Relaxed structures: Fm-3m SrO(100) on R-3m RbNdO2(0001)

5 cells of SrO(100) on 6 of RbNdO2(0001), with [011] along [11-20]; the film is strained by +3.7% and −0.2% in the plane and −0.7% along its normal. The learned potential PET-MAD placed the film on the substrate, for up to three pairs of terminations. DFT then relaxed up to 6 Å on each side of the interface, with the rest of the substrate held and the rest of the film rigid, and the same atoms of each slab alone.

The interface (18 Nd, 71 O, 18 Rb and 35 Sr atoms), relaxed in r2SCAN+rVV10:
142
Lattice="-1.8169 3.147 0 -16.3525 -9.4411 0 0 0 51.2" pbc="T T F"
Rb -14.741 -6.412 6.831
Rb -9.29 -3.265 6.831
Rb -3.839 -0.118 6.831
O -12.835 -7.408 8.624
O -7.384 -4.261 8.624
O -1.933 -1.114 8.624
O -16.303 -7.312 8.818
O -10.852 -4.165 8.818
O -5.401 -1.018 8.818
Nd -12.726 -5.245 9.771
Nd -7.276 -2.098 9.771
Nd -1.825 1.049 9.771
Nd -14.555 -8.399 10.033
Nd -9.104 -5.252 10.033
Nd -3.653 -2.105 10.033
O -10.971 -6.333 11.116
O -5.52 -3.186 11.116
O -0.07 -0.039 11.116
O -14.498 -6.269 11.21
O -9.047 -3.122 11.21
O -3.596 0.025 11.21
Rb -16.352 -7.343 13.181
Rb -12.719 -7.343 13.181
Rb -10.902 -4.196 13.181
Rb -7.268 -4.196 13.181
Rb -5.451 -1.049 13.181
Rb -1.817 -1.049 13.181
O -14.535 -8.392 15.247
O -12.719 -5.245 15.247
O -9.085 -5.245 15.247
O -7.268 -2.098 15.247
O -3.634 -2.098 15.247
O -1.817 1.049 15.247
Nd -14.536 -6.294 16.441
Nd -10.902 -6.294 16.441
Nd -9.085 -3.147 16.441
Nd -5.451 -3.147 16.441
Nd -3.634 0 16.441
Nd 0 0 16.441
O -16.352 -7.343 17.635
O -12.719 -7.343 17.635
O -10.902 -4.196 17.635
O -7.268 -4.196 17.635
O -5.451 -1.049 17.635
O -1.817 -1.049 17.635
Rb -14.535 -8.392 19.7
Rb -12.719 -5.245 19.7
Rb -9.085 -5.245 19.7
Rb -7.268 -2.098 19.7
Rb -3.634 -2.098 19.7
Rb -1.817 1.049 19.7
O -14.573 -6.316 21.716
O -9.118 -3.166 21.729
O -3.667 -0.02 21.724
O -16.292 -9.407 21.797
O -10.842 -6.259 21.804
O -5.387 -3.11 21.821
Nd -14.517 -4.186 22.857
Nd -7.249 -4.186 22.868
Nd -3.618 2.107 22.854
Nd -16.359 -7.347 23.055
Nd -10.912 -4.202 23.072
Nd -5.455 -1.052 23.089
O -12.782 -5.282 24.053
O -7.322 -2.13 24.069
O -1.864 1.021 24.057
O -16.252 -5.188 24.217
O -8.991 -5.191 24.229
O -5.331 1.117 24.23
Rb -14.411 -6.226 25.921
Rb -8.94 -3.064 25.933
Rb -3.424 0.118 25.934
Sr -18.145 -6.314 29
Sr -11.646 -2.561 29.03
O -15.591 -6.937 29.104
Sr -14.87 -4.422 29.133
O -9.066 -3.171 29.068
Sr -8.308 -0.634 29.066
O -2.543 0.596 29.081
Sr -5.102 1.217 29.111
O -12.356 -5.069 29.154
O -5.793 -1.28 29.17
O -11.612 -2.542 31.545
O -1.802 3.121 31.534
Sr -15.624 -6.957 31.581
Sr -12.329 -5.054 31.604
O -14.887 -4.433 31.578
Sr -9.074 -3.175 31.56
Sr -5.805 -1.287 31.611
O -8.346 -0.656 31.555
Sr -2.518 0.61 31.568
O -5.069 1.235 31.569
O -15.611 -6.949 34.131
O -12.34 -5.061 34.131
Sr -14.884 -4.431 34.131
O -9.07 -3.173 34.131
Sr -11.614 -2.543 34.131
O -5.8 -1.284 34.131
Sr -8.343 -0.655 34.131
O -2.529 0.604 34.131
Sr -5.073 1.233 34.131
Sr -1.802 3.121 34.131
Sr -15.611 -6.949 36.687
Sr -12.34 -5.061 36.687
O -14.884 -4.431 36.687
Sr -9.07 -3.173 36.687
O -11.614 -2.543 36.687
Sr -5.8 -1.284 36.687
O -8.343 -0.655 36.687
Sr -2.529 0.604 36.687
O -5.073 1.233 36.687
O -1.802 3.121 36.687
O -15.611 -6.949 39.242
O -12.34 -5.061 39.242
Sr -14.884 -4.431 39.242
O -9.07 -3.173 39.242
Sr -11.614 -2.543 39.242
O -5.8 -1.284 39.242
Sr -8.343 -0.655 39.242
O -2.529 0.604 39.242
Sr -5.073 1.233 39.242
Sr -1.802 3.121 39.242
Sr -15.61 -6.948 41.799
Sr -12.34 -5.06 41.799
O -14.889 -4.433 41.802
Sr -9.069 -3.172 41.799
O -11.618 -2.545 41.802
Sr -5.799 -1.284 41.799
O -8.348 -0.657 41.802
Sr -2.528 0.604 41.799
O -5.077 1.231 41.802
O -1.807 3.119 41.802
O -15.613 -6.957 44.258
O -12.342 -5.069 44.258
Sr -14.886 -4.434 44.319
O -9.072 -3.181 44.258
Sr -11.615 -2.546 44.319
O -5.801 -1.293 44.258
Sr -8.345 -0.658 44.319
O -2.531 0.595 44.258
Sr -5.074 1.231 44.319
Sr -1.804 3.119 44.319

The strained slab of Fm-3m SrO(100) alone (35 O and 35 Sr atoms), relaxed in r2SCAN+rVV10:
70
Lattice="-1.8169 3.147 0 -16.3525 -9.4411 0 0 0 28.8" pbc="T T F"
O -15.607 -6.952 6.832
Sr -18.151 -6.32 6.779
O -12.337 -5.064 6.832
Sr -14.881 -4.432 6.779
O -9.066 -3.176 6.832
Sr -11.61 -2.543 6.779
O -5.796 -1.287 6.832
Sr -8.34 -0.655 6.779
O -2.525 0.601 6.832
Sr -5.069 1.233 6.779
Sr -15.607 -6.949 9.297
O -18.151 -6.32 9.272
Sr -12.337 -5.061 9.297
O -14.881 -4.431 9.272
Sr -9.066 -3.173 9.297
O -11.61 -2.543 9.272
Sr -5.796 -1.284 9.297
O -8.34 -0.655 9.272
Sr -2.525 0.604 9.297
O -5.069 1.233 9.272
O -15.606 -6.948 11.845
Sr -18.15 -6.319 11.845
O -12.336 -5.06 11.845
Sr -14.88 -4.43 11.845
O -9.065 -3.172 11.845
Sr -11.609 -2.542 11.845
O -5.795 -1.283 11.845
Sr -8.339 -0.654 11.845
O -2.524 0.605 11.845
Sr -5.068 1.234 11.845
Sr -15.606 -6.948 14.4
O -18.15 -6.319 14.4
Sr -12.336 -5.06 14.4
O -14.88 -4.43 14.4
Sr -9.065 -3.172 14.4
O -11.609 -2.542 14.4
Sr -5.795 -1.283 14.4
O -8.339 -0.654 14.4
Sr -2.524 0.605 14.4
O -5.068 1.234 14.4
O -15.606 -6.948 16.956
Sr -18.15 -6.319 16.956
O -12.336 -5.06 16.956
Sr -14.88 -4.43 16.956
O -9.065 -3.172 16.956
Sr -11.609 -2.542 16.956
O -5.795 -1.283 16.956
Sr -8.339 -0.654 16.956
O -2.524 0.605 16.956
Sr -5.068 1.234 16.956
Sr -15.605 -6.947 19.513
Sr -12.335 -5.059 19.513
O -14.884 -4.432 19.516
Sr -9.065 -3.171 19.513
O -11.614 -2.544 19.516
Sr -5.794 -1.283 19.513
O -8.343 -0.656 19.516
Sr -2.523 0.605 19.513
O -5.073 1.232 19.516
O -1.802 3.12 19.516
O -15.608 -6.956 21.972
O -12.338 -5.068 21.972
Sr -14.881 -4.433 22.032
O -9.067 -3.18 21.972
Sr -11.611 -2.545 22.032
O -5.797 -1.292 21.972
Sr -8.34 -0.657 22.032
O -2.526 0.596 21.972
Sr -5.07 1.232 22.032
Sr -1.799 3.12 22.032
